Relaxed surfaces of SrSnTeO6 (P312)

Miller indices refer to the conventional cell with roughly a = 5.4 Å, c = 5.4 Å. A slab's termination, or an adsorbate's site, needn't be the most stable one. Unless it was free, the lattice is the bulk crystal's, which may come from another functional.

A (11-22) slab (24 O, 4 Sn, 4 Sr and 4 Te atoms), relaxed in r2SCAN with the first 18 atoms held:
36
Lattice="7.5567 0 0 0 9.2126 0 0 0 23.5575" pbc="T T F"
O 3.463 9.127 8.941
O 3.647 6.379 9.128
O 3.752 2.92 9.233
Te 5.65 3.071 9.585
Sr 1.872 4.606 9.585
Sn 5.65 6.142 9.585
O 7.549 2.92 9.938
O 0.096 6.379 10.043
O 0.281 9.127 10.229
O 5.335 4.521 10.831
O 5.519 1.772 11.017
O 5.623 7.526 11.122
Sr 3.744 0 11.474
Sn 7.522 1.535 11.474
Te 7.522 7.677 11.474
O 1.864 7.526 11.827
O 1.968 1.772 11.932
O 2.153 4.521 12.118
O 4.22 9.123 6.473
O 2.127 7.313 7.08
O 1.887 1.857 7.253
Sr 0.237 0.173 7.739
Sn 3.712 1.535 7.685
Te 3.775 7.743 7.723
O 5.664 7.427 7.938
O 5.738 1.759 8.129
O 5.996 4.511 8.383
O 7.176 9.117 12.677
O 7.433 6.367 12.933
O 7.505 2.816 13.123
Te 1.837 3.138 13.337
Sr 5.37 4.773 13.324
Sn 1.9 6.142 13.375
O 3.726 6.458 13.81
O 3.487 2.716 13.979
O 1.385 4.518 14.585

A (11-22) slab with H added as an adsorbate (1 H, 24 O, 4 Sn, 4 Sr and 4 Te atoms, net moment 1 μB), relaxed in r2SCAN with the first 9 atoms held:
37
Lattice="7.5567 0 0 0 9.2126 0 0 0 23.5575" pbc="T T F"
O 4.22 9.123 6.473
O 2.127 7.313 7.08
O 1.887 1.857 7.253
Sr 0.237 0.173 7.739
Sn 3.712 1.535 7.685
Te 3.775 7.743 7.723
O 5.664 7.427 7.938
O 5.738 1.759 8.129
O 5.996 4.511 8.383
O 3.47 9.115 9.006
O 3.658 6.321 9.059
O 3.752 3 9.17
Sr 1.778 4.544 9.325
Sn 5.662 6.107 9.536
Te 5.637 3.074 9.567
O 7.542 2.868 9.913
O 0.132 6.412 9.955
O 0.204 9.173 10.146
O 5.355 4.517 10.841
O 5.478 1.779 10.993
O 5.636 7.46 11.071
Te 7.533 7.713 11.391
Sn 7.484 1.538 11.491
Sr 3.88 9.145 11.564
O 1.887 7.682 11.674
O 1.993 1.649 11.884
O 2.113 4.452 11.956
O 7.115 9.107 12.635
O 0.005 6.392 12.812
O 7.522 2.96 12.981
Sn 2.054 6.177 13.058
Te 1.994 3.017 13.231
Sr 5.549 4.819 13.219
O 3.851 6.579 13.543
O 3.823 3.012 13.655
O 1.512 4.901 14.627
H 2.206 4.901 15.3

A (11-22) slab with H added as an adsorbate (1 H, 24 O, 4 Sn, 4 Sr and 4 Te atoms, net moment 1 μB), relaxed in r2SCAN with the first 9 atoms held:
37
Lattice="7.5567 0 0 0 9.2126 0 0 0 23.5575" pbc="T T F"
O 4.22 9.123 6.473
O 2.127 7.313 7.08
O 1.887 1.857 7.253
Sr 0.237 0.173 7.739
Sn 3.712 1.535 7.685
Te 3.775 7.743 7.723
O 5.664 7.427 7.938
O 5.738 1.759 8.129
O 5.996 4.511 8.383
O 3.469 9.112 9.008
O 3.741 3.014 9.15
O 3.658 6.32 9.056
Sr 1.776 4.564 9.302
Sn 5.657 6.106 9.53
Te 5.619 3.075 9.57
O 7.531 2.922 9.968
O 0.118 6.426 9.952
O 0.189 9.198 10.146
O 5.334 4.522 10.838
O 5.464 1.737 10.94
O 5.632 7.434 11.101
Te 7.527 7.734 11.382
Sn 7.471 1.564 11.493
O 1.859 7.683 11.639
Sr 3.868 9.106 11.642
O 2.18 4.471 11.881
O 1.932 1.711 11.958
O 7.093 9.129 12.633
O 0.006 6.425 12.838
O 7.19 2.924 13.063
Sn 2.043 6.183 13.06
Sr 5.48 5.061 13.174
Te 2.236 3.157 13.295
O 3.809 6.833 13.413
O 4.047 2.993 13.521
H 6.871 2.39 13.803
O 1.826 4.694 14.458

A (11-22) slab with H added as an adsorbate (1 H, 24 O, 4 Sn, 4 Sr and 4 Te atoms, net moment 1 μB), relaxed in r2SCAN with the first 9 atoms held:
37
Lattice="7.5567 0 0 0 9.2126 0 0 0 23.5575" pbc="T T F"
O 4.22 9.123 6.473
O 2.127 7.313 7.08
O 1.887 1.857 7.253
Sr 0.237 0.173 7.739
Sn 3.712 1.535 7.685
Te 3.775 7.743 7.723
O 5.664 7.427 7.938
O 5.738 1.759 8.129
O 5.996 4.511 8.383
O 3.454 9.117 9
O 3.652 6.326 9.063
O 3.761 2.985 9.18
Sr 1.801 4.532 9.394
Sn 5.652 6.108 9.544
Te 5.651 3.07 9.565
O 7.552 2.86 9.901
O 0.108 6.406 10.017
O 0.253 9.149 10.185
O 5.352 4.515 10.84
O 5.502 1.782 10.993
O 5.576 7.507 11.049
Te 7.466 7.719 11.435
Sr 3.791 0.035 11.501
Sn 7.521 1.548 11.511
O 1.837 7.615 11.828
O 1.975 1.676 11.917
O 2.183 4.433 11.95
O 7.072 9.119 12.659
O 7.387 6.372 12.842
O 7.502 2.96 12.977
Sn 1.851 6.047 13.104
Sr 5.596 4.518 13.215
Te 1.983 3.053 13.362
O 3.829 2.919 13.661
O 3.73 6.61 13.684
O 1.596 4.676 14.514
H 3.743 6.748 14.638
